Relaxed structures: P-62m Pd2Si(10-10) on P-1 HfZrO4(101) [baddeleyite (-101)]

3 cells of Pd2Si(10-10) on 2 of HfZrO4(101), with [1-210] along [10-1]; the film is strained by +4.2% and −0.8% in the plane and −2.0% along its normal. The learned potential PET-MAD placed the film on the substrate, for up to three pairs of terminations. DFT then relaxed up to 6 Å on each side of the interface, with the rest of the substrate held and the rest of the film rigid, and the same atoms of each slab alone.

The strained slab of P-62m Pd2Si(10-10) alone (54 Pd and 27 Si atoms), relaxed in r2SCAN+rVV10:
81
Lattice="0.001 6.738 0 -10.3872 0 0 0 0 28" pbc="T T F"
Pd -7.85 2.042 6.543
Pd -1.551 2.035 6.548
Pd -4.7 2.036 6.591
Si -7.846 4.372 6.939
Si -1.561 4.368 6.939
Si -4.698 4.42 6.951
Pd -6.323 6.337 7.084
Pd -3.082 6.333 7.081
Pd -9.889 0.328 7.579
Pd -9.896 3.506 7.987
Pd -6.349 3.191 8.51
Pd -3.051 3.186 8.514
Si -7.959 1.126 8.676
Si -4.699 1.082 8.695
Si -1.427 1.126 8.682
Pd -8.117 5.423 9.069
Pd -1.284 5.424 9.066
Pd -4.7 5.428 9.172
Pd -8.248 2.713 10.489
Pd -1.154 2.716 10.492
Si -9.894 4.535 10.465
Pd -9.897 0.424 10.612
Pd -6.459 0.458 10.57
Pd -2.944 0.459 10.568
Pd -4.702 2.678 10.616
Si -6.447 4.478 10.585
Si -2.954 4.479 10.585
Pd -8.163 5.411 11.991
Pd -4.701 5.411 11.991
Pd -1.238 5.411 11.991
Si -8.164 1.115 12.357
Si -4.702 1.115 12.357
Si -1.239 1.115 12.357
Pd -9.895 3.256 12.721
Pd -6.432 3.256 12.721
Pd -2.97 3.256 12.721
Pd -9.894 6.625 13.843
Pd -6.432 6.625 13.843
Pd -2.969 6.625 13.843
Si -8.163 4.484 14.207
Si -4.701 4.484 14.207
Si -1.239 4.484 14.207
Pd -8.163 2.042 14.573
Pd -4.701 2.042 14.573
Pd -1.239 2.042 14.573
Si -9.895 1.121 16.026
Si -6.433 1.121 16.026
Si -2.97 1.121 16.026
Pd -9.894 3.797 16.027
Pd -6.432 3.797 16.027
Pd -2.97 3.797 16.027
Pd -8.163 6.071 16.027
Pd -4.701 6.071 16.027
Pd -1.238 6.071 16.027
Pd -8.164 2.023 17.482
Pd -4.702 2.023 17.482
Pd -1.239 2.023 17.482
Si -8.162 4.509 17.822
Si -4.699 4.509 17.822
Si -1.237 4.509 17.822
Pd -9.894 6.596 18.184
Pd -6.432 6.596 18.184
Pd -2.969 6.596 18.184
Pd -9.894 3.357 19.217
Pd -6.432 3.357 19.217
Pd -2.969 3.357 19.217
Si -8.16 1.184 19.707
Si -4.698 1.184 19.707
Si -1.235 1.184 19.707
Pd -8.162 5.442 20.076
Pd -4.699 5.442 20.076
Pd -1.237 5.442 20.076
Pd -9.893 0.541 21.198
Pd -6.431 0.541 21.198
Pd -2.969 0.541 21.198
Pd -8.163 2.887 21.44
Pd -4.701 2.887 21.44
Pd -1.238 2.887 21.44
Si -9.892 4.561 21.45
Si -6.43 4.561 21.45
Si -2.968 4.561 21.45

The interface (20 Hf, 80 O, 54 Pd, 27 Si and 20 Zr atoms), relaxed in r2SCAN+rVV10:
201
Lattice="0.001 6.738 0 -10.3872 0 0 0 0 50.4" pbc="T T F"
O -7.329 5.844 7.26
O -2.135 5.844 7.26
O -6.52 2.094 8.161
O -1.327 2.094 8.161
Hf -7.571 4.057 8.187
Hf -2.377 4.057 8.187
O -8.968 2.438 8.367
O -3.774 2.438 8.367
Hf -7.829 0.579 8.569
Hf -2.635 0.579 8.569
O -8.725 5.322 9.2
O -3.531 5.322 9.2
O -6.083 4.267 9.429
O -0.889 4.267 9.429
Zr -5.305 2.293 9.863
Zr -0.112 2.293 9.863
O -6.433 0.296 10.073
O -1.24 0.296 10.073
O -9.071 0.764 10.39
O -3.878 0.764 10.39
Zr -10.131 5.556 10.613
Zr -4.938 5.556 10.613
O -9.462 3.598 11.149
O -4.268 3.598 11.149
O -6.862 2.464 11.353
O -1.668 2.464 11.353
Hf -7.533 0.568 11.979
Hf -2.339 0.568 11.979
O -6.511 5.305 12.142
O -1.318 5.305 12.142
O -8.998 5.781 12.406
O -3.805 5.781 12.406
Hf -7.953 3.766 12.512
Hf -2.759 3.766 12.512
O -8.608 1.837 13.153
O -3.414 1.837 13.153
O -6.02 0.728 13.344
O -0.827 0.728 13.344
Zr -5.374 5.521 13.989
Zr -0.18 5.521 13.989
O -6.427 3.54 14.129
O -1.234 3.54 14.129
O -9.076 4.016 14.372
O -3.882 4.016 14.372
Zr -10.129 2.035 14.512
Zr -4.936 2.035 14.512
O -9.484 0.089 15.157
O -4.29 0.089 15.157
O -6.896 5.718 15.347
O -1.702 5.718 15.347
Hf -7.546 3.766 15.959
Hf -2.352 3.766 15.959
O -6.512 1.782 16.107
O -1.318 1.782 16.107
O -9.005 2.268 16.362
O -3.811 2.268 16.362
Hf -7.97 0.285 16.51
Hf -2.777 0.285 16.51
O -8.62 5.07 17.121
O -3.426 5.07 17.121
O -6.033 3.961 17.312
O -0.839 3.961 17.312
Zr -5.387 2.016 17.957
Zr -0.193 2.016 17.957
O -6.441 0.034 18.097
O -1.247 0.034 18.097
O -9.089 0.511 18.34
O -3.895 0.511 18.34
Zr -10.142 5.267 18.48
Zr -4.948 5.267 18.48
O -9.496 3.322 19.125
O -4.302 3.322 19.125
O -6.909 2.213 19.316
O -1.715 2.213 19.316
Hf -7.559 0.261 19.927
Hf -2.366 0.261 19.927
O -6.524 5.015 20.075
O -1.331 5.015 20.075
O -9.017 5.501 20.33
O -3.823 5.501 20.33
Hf -7.983 3.517 20.478
Hf -2.789 3.517 20.478
O -8.633 1.565 21.089
O -3.44 1.565 21.089
O -6.046 0.456 21.28
O -0.852 0.456 21.28
Zr -5.398 5.252 21.931
Zr -0.188 5.253 21.928
O -6.459 3.274 22.091
O -1.246 3.272 22.055
O -9.086 3.743 22.325
O -3.916 3.741 22.296
Zr -10.148 1.764 22.435
Zr -4.965 1.764 22.44
O -4.308 6.573 23.049
O -9.477 6.572 23.087
O -1.7 5.413 23.294
O -6.867 5.422 23.378
Hf -2.393 3.5 23.894
O -1.366 1.554 23.996
Hf -7.555 3.509 23.957
O -6.551 1.556 24.09
O -9.085 2.023 24.346
O -3.876 2.017 24.308
Hf -2.799 0.009 24.434
Hf -7.984 0.01 24.513
O -3.536 4.8 24.983
O -8.721 4.782 25.055
O -1.056 3.622 25.446
O -6.124 3.655 25.48
Zr -0.228 1.651 25.816
O -1.243 6.536 25.84
Zr -5.348 1.695 25.915
O -6.404 6.563 25.993
O -9.172 0.245 26.2
O -3.911 0.232 26.175
Zr -10.257 5.078 26.35
Zr -4.933 5.087 26.409
O -3.997 3.027 27.079
O -9.637 3.072 27.112
Pd -6.676 0.28 28.21
Pd -3.022 0.116 28.292
Pd -9.646 0.093 28.421
Si -3.304 2.512 28.511
Si -9.627 2.555 28.687
Si -6.57 2.623 28.708
Pd -7.974 4.65 28.914
Pd -1.151 4.932 29.147
Pd -4.905 5.014 29.176
Pd -1.253 1.79 29.601
Pd -4.809 1.397 30.056
Pd -8.12 1.443 30.228
Si -2.991 6.018 30.429
Si -6.624 6.108 30.438
Si -9.862 6 30.522
Pd -3.076 3.569 30.683
Pd -9.822 3.588 30.826
Pd -6.435 3.59 30.925
Pd -10.021 0.914 32.239
Pd -2.914 0.922 32.193
Si -1.278 2.739 32.179
Pd -1.285 5.326 32.234
Pd -6.416 0.906 32.312
Si -8.178 2.667 32.346
Si -4.686 2.667 32.276
Pd -8.183 5.406 32.324
Pd -4.674 5.403 32.274
Pd -9.91 3.618 33.714
Pd -6.447 3.618 33.714
Pd -2.985 3.618 33.714
Si -9.91 6.06 34.079
Si -6.447 6.06 34.079
Si -2.985 6.06 34.079
Pd -8.179 1.463 34.444
Pd -4.716 1.463 34.444
Pd -1.254 1.463 34.444
Pd -8.178 4.832 35.565
Pd -4.716 4.832 35.565
Pd -1.254 4.832 35.565
Si -9.91 2.691 35.93
Si -6.448 2.691 35.93
Si -2.985 2.691 35.93
Pd -9.91 0.249 36.295
Pd -6.448 0.249 36.295
Pd -2.985 0.249 36.295
Pd -8.179 2.004 37.749
Pd -4.716 2.004 37.749
Pd -1.254 2.004 37.749
Pd -9.91 4.278 37.749
Pd -6.447 4.278 37.749
Pd -2.985 4.278 37.749
Si -8.178 6.066 37.749
Si -4.716 6.066 37.749
Si -1.254 6.066 37.749
Pd -9.911 0.23 39.204
Pd -6.448 0.23 39.204
Pd -2.986 0.23 39.204
Si -9.908 2.716 39.544
Si -6.446 2.716 39.544
Si -2.984 2.716 39.544
Pd -8.178 4.803 39.906
Pd -4.716 4.803 39.906
Pd -1.253 4.803 39.906
Pd -8.178 1.564 40.94
Pd -4.716 1.564 40.94
Pd -1.254 1.564 40.94
Si -9.906 6.129 41.429
Si -6.443 6.129 41.429
Si -2.981 6.129 41.429
Pd -9.908 3.649 41.798
Pd -6.446 3.649 41.798
Pd -2.984 3.649 41.798
Pd -8.177 5.486 42.921
Pd -4.714 5.486 42.921
Pd -1.252 5.486 42.921
Pd -9.909 1.094 43.163
Pd -6.447 1.094 43.163
Pd -2.985 1.094 43.163
Si -8.177 2.768 43.172
Si -4.714 2.768 43.172
Si -1.252 2.768 43.172

The interface (20 Hf, 80 O, 54 Pd, 27 Si and 20 Zr atoms), relaxed in r2SCAN+rVV10:
201
Lattice="0.001 6.738 0 -10.3872 0 0 0 0 50.4" pbc="T T F"
O -5.539 0.855 7.146
O -0.345 0.855 7.146
O -6.368 3.836 8.068
O -1.175 3.836 8.068
Zr -5.311 5.802 8.09
Zr -0.117 5.802 8.09
O -9.09 4.189 8.284
O -3.897 4.189 8.284
Zr -10.237 2.324 8.469
Zr -5.044 2.324 8.469
O -9.373 0.339 9.134
O -4.179 0.339 9.134
O -6.825 6.022 9.323
O -1.632 6.022 9.323
Hf -7.577 4.038 9.766
Hf -2.383 4.038 9.766
O -6.472 2.04 9.975
O -1.278 2.04 9.975
O -8.978 2.516 10.304
O -3.784 2.516 10.304
Hf -7.94 0.568 10.517
Hf -2.746 0.568 10.517
O -8.601 5.343 11.044
O -3.408 5.343 11.044
O -6.024 4.213 11.235
O -0.831 4.213 11.235
Zr -5.363 2.322 11.901
Zr -0.17 2.322 11.901
O -6.402 0.323 12.051
O -1.208 0.323 12.051
O -9.065 0.786 12.3
O -3.871 0.786 12.3
Zr -10.119 5.521 12.405
Zr -4.926 5.521 12.405
O -9.47 3.595 13.077
O -4.277 3.595 13.077
O -6.883 2.486 13.268
O -1.69 2.486 13.268
Hf -7.534 0.533 13.879
Hf -2.34 0.533 13.879
O -6.498 5.287 14.027
O -1.305 5.287 14.027
O -8.991 5.774 14.282
O -3.798 5.774 14.282
Hf -7.957 3.79 14.43
Hf -2.764 3.79 14.43
O -8.608 1.837 15.041
O -3.414 1.837 15.041
O -6.02 0.728 15.232
O -0.827 0.728 15.232
Zr -5.374 5.521 15.877
Zr -0.18 5.521 15.877
O -6.427 3.54 16.017
O -1.234 3.54 16.017
O -9.076 4.016 16.26
O -3.882 4.016 16.26
Zr -10.129 2.035 16.4
Zr -4.936 2.035 16.4
O -9.484 0.089 17.045
O -4.29 0.089 17.045
O -6.896 5.718 17.236
O -1.702 5.718 17.236
Hf -7.546 3.766 17.847
Hf -2.352 3.766 17.847
O -6.512 1.782 17.995
O -1.318 1.782 17.995
O -9.005 2.268 18.25
O -3.811 2.268 18.25
Hf -7.97 0.285 18.398
Hf -2.777 0.285 18.398
O -8.62 5.07 19.009
O -3.426 5.07 19.009
O -6.033 3.961 19.2
O -0.839 3.961 19.2
Zr -5.387 2.016 19.845
Zr -0.193 2.016 19.845
O -6.441 0.034 19.985
O -1.247 0.034 19.985
O -9.089 0.511 20.228
O -3.895 0.511 20.228
Zr -10.142 5.267 20.368
Zr -4.948 5.267 20.368
O -9.496 3.322 21.013
O -4.302 3.322 21.013
O -6.909 2.213 21.204
O -1.715 2.213 21.204
Hf -7.567 0.27 21.835
Hf -2.372 0.266 21.827
O -6.52 5.027 21.975
O -1.328 5.021 21.965
O -9.025 5.501 22.225
O -3.828 5.501 22.218
Hf -2.789 3.515 22.348
Hf -7.986 3.514 22.353
O -8.65 1.583 22.975
O -3.458 1.582 22.959
O -0.884 0.424 23.222
O -6.097 0.438 23.255
Zr -5.382 5.266 23.833
Zr -0.207 5.266 23.837
O -6.419 3.306 23.943
O -1.233 3.327 23.944
O -3.864 3.749 24.216
O -9.064 3.769 24.225
Zr -10.181 1.762 24.403
Zr -4.948 1.753 24.404
O -4.194 6.55 24.916
O -9.423 6.529 24.965
O -6.755 5.423 25.373
O -1.612 5.395 25.398
Hf -7.586 3.436 25.709
Hf -2.422 3.44 25.731
O -1.387 1.55 25.787
O -6.535 1.608 25.92
O -9.013 1.997 26.119
O -3.804 1.973 26.131
Hf -7.943 0.127 26.271
Hf -2.767 0.108 26.314
O -3.695 4.743 26.886
O -8.548 4.78 27.008
Pd -6.254 2.709 28.235
Pd -9.873 2.346 28.369
Pd -2.766 2.35 28.446
Si -4.346 4.317 28.382
Si -8.143 4.299 28.565
Si -1.126 4.175 28.68
Pd -4.416 0.066 28.891
Pd -1.237 6.62 28.886
Pd -8.041 0.086 28.968
Pd -6.217 4.946 29.904
Si -6.252 0.91 30.236
Si -9.808 0.854 30.331
Pd -9.745 4.934 30.278
Si -2.839 0.821 30.437
Pd -8.03 2.641 30.43
Pd -2.901 4.888 30.368
Pd -4.571 2.62 30.465
Pd -1.103 2.616 30.569
Pd -7.954 6.593 31.778
Pd -4.665 6.602 31.8
Pd -1.092 6.61 31.805
Si -8.025 4.216 32.21
Si -4.642 4.217 32.209
Si -1.122 4.239 32.243
Pd -9.73 1.919 32.629
Pd -6.317 2.022 32.57
Pd -2.863 1.91 32.653
Pd -9.769 5.409 33.67
Pd -6.307 5.409 33.67
Pd -2.845 5.409 33.67
Si -8.039 0.812 34.035
Si -4.577 0.812 34.035
Si -1.114 0.812 34.035
Pd -8.039 3.253 34.401
Pd -4.576 3.253 34.401
Pd -1.114 3.253 34.401
Pd -9.77 1.498 35.855
Pd -6.308 1.498 35.855
Pd -2.845 1.498 35.855
Si -9.77 4.174 35.854
Si -6.307 4.174 35.854
Si -2.845 4.174 35.854
Pd -8.038 5.962 35.855
Pd -4.576 5.962 35.855
Pd -1.113 5.962 35.855
Pd -8.039 3.254 37.308
Pd -4.576 3.254 37.308
Pd -1.114 3.254 37.308
Si -8.039 0.811 37.674
Si -4.577 0.811 37.674
Si -1.115 0.811 37.674
Pd -9.769 5.409 38.038
Pd -6.307 5.409 38.038
Pd -2.845 5.409 38.038
Pd -9.77 1.961 39.067
Pd -6.308 1.961 39.067
Pd -2.845 1.961 39.067
Si -8.035 4.217 39.485
Si -4.573 4.217 39.485
Si -1.11 4.217 39.485
Pd -8.039 6.634 39.894
Pd -4.577 6.634 39.894
Pd -1.114 6.634 39.894
Pd -8.039 2.547 41.179
Pd -4.577 2.547 41.179
Pd -1.115 2.547 41.179
Pd -9.769 4.917 41.318
Pd -6.307 4.917 41.318
Pd -2.844 4.917 41.318
Si -9.772 0.81 41.414
Si -6.309 0.81 41.414
Si -2.847 0.81 41.414
Pd -8.04 6.664 42.824
Pd -4.578 6.664 42.824
Pd -1.115 6.664 42.824
Si -8.037 4.213 43.018
Si -4.574 4.213 43.018
Si -1.112 4.213 43.018
Pd -9.773 2.567 43.291
Pd -6.31 2.567 43.291
Pd -2.848 2.567 43.291

The strained slab of P-62m Pd2Si(10-10) alone (54 Pd and 27 Si atoms), relaxed in r2SCAN+rVV10:
81
Lattice="0.001 6.738 0 -10.3872 0 0 0 0 28" pbc="T T F"
Pd -6.323 2.65 6.561
Pd -9.783 2.651 6.561
Pd -2.861 2.651 6.561
Si -8.052 4.28 6.839
Si -4.593 4.28 6.839
Si -1.128 4.279 6.839
Pd -8.053 6.714 7.043
Pd -4.591 6.713 7.043
Pd -1.129 6.713 7.043
Si -9.785 0.879 8.435
Si -6.323 0.879 8.437
Si -2.861 0.88 8.435
Pd -9.785 4.948 8.543
Pd -6.322 4.949 8.546
Pd -2.86 4.948 8.543
Pd -8.053 2.612 8.671
Pd -4.592 2.612 8.671
Pd -1.129 2.611 8.669
Pd -8.054 6.668 9.946
Pd -4.589 6.668 9.946
Pd -1.129 6.668 9.946
Si -8.054 4.258 10.379
Si -4.589 4.258 10.379
Si -1.128 4.257 10.378
Pd -9.785 1.973 10.783
Pd -6.323 1.97 10.785
Pd -2.86 1.974 10.782
Pd -9.784 5.446 11.817
Pd -6.322 5.446 11.817
Pd -2.859 5.446 11.817
Si -8.054 0.849 12.181
Si -4.592 0.849 12.181
Si -1.129 0.849 12.181
Pd -8.053 3.29 12.547
Pd -4.591 3.29 12.547
Pd -1.129 3.29 12.547
Pd -9.785 1.536 14.001
Pd -6.322 1.536 14.001
Pd -2.86 1.536 14.001
Si -9.785 4.211 14
Si -6.322 4.211 14
Si -2.86 4.211 14
Pd -8.053 5.999 14.001
Pd -4.591 5.999 14.001
Pd -1.128 5.999 14.001
Pd -8.053 3.291 15.454
Pd -4.591 3.291 15.454
Pd -1.129 3.291 15.454
Si -8.054 0.848 15.82
Si -4.592 0.848 15.82
Si -1.129 0.848 15.82
Pd -9.784 5.446 16.184
Pd -6.322 5.446 16.184
Pd -2.86 5.446 16.184
Pd -9.785 1.998 17.213
Pd -6.323 1.998 17.213
Pd -2.86 1.998 17.213
Si -8.05 4.254 17.631
Si -4.588 4.254 17.631
Si -1.125 4.254 17.631
Pd -8.054 6.671 18.04
Pd -4.591 6.671 18.04
Pd -1.129 6.671 18.04
Pd -8.054 2.584 19.325
Pd -4.592 2.584 19.325
Pd -1.129 2.584 19.325
Pd -9.784 4.954 19.464
Pd -6.322 4.954 19.464
Pd -2.859 4.954 19.464
Si -9.787 0.847 19.56
Si -6.324 0.847 19.56
Si -2.862 0.847 19.56
Pd -8.055 6.701 20.97
Pd -4.592 6.701 20.97
Pd -1.13 6.701 20.97
Si -8.052 4.25 21.164
Si -4.589 4.25 21.164
Si -1.127 4.25 21.164
Pd -9.787 2.604 21.438
Pd -6.325 2.604 21.438
Pd -2.863 2.604 21.438
